Relaxed structures from a DFT study of the gas-phase ligand exchange SiH3N(CH3)2 + AlI3 → SiH3I + Al(N(CH3)2)I2

They can include metastable forms and fragments. Learned potentials proposed many of the starting structures.

A free molecule (1 Al, 2 C, 6 H, 2 I and 1 N atoms, singlet), relaxed in ωB97X-D3(BJ):
12
pbc="F F F"
Al 1.621 -0.137 -0.669
C -1.206 0.006 -0.81
H -1.874 -0.832 -0.538
H -1.772 0.946 -0.67
H -0.963 -0.087 -1.879
N 0.003 -0.002 -0.001
C -0.275 0.118 1.421
H -0.909 -0.717 1.776
H -0.807 1.061 1.646
H 0.657 0.107 2.005
I 3.572 -0.127 0.798
I 1.953 -0.337 -3.079
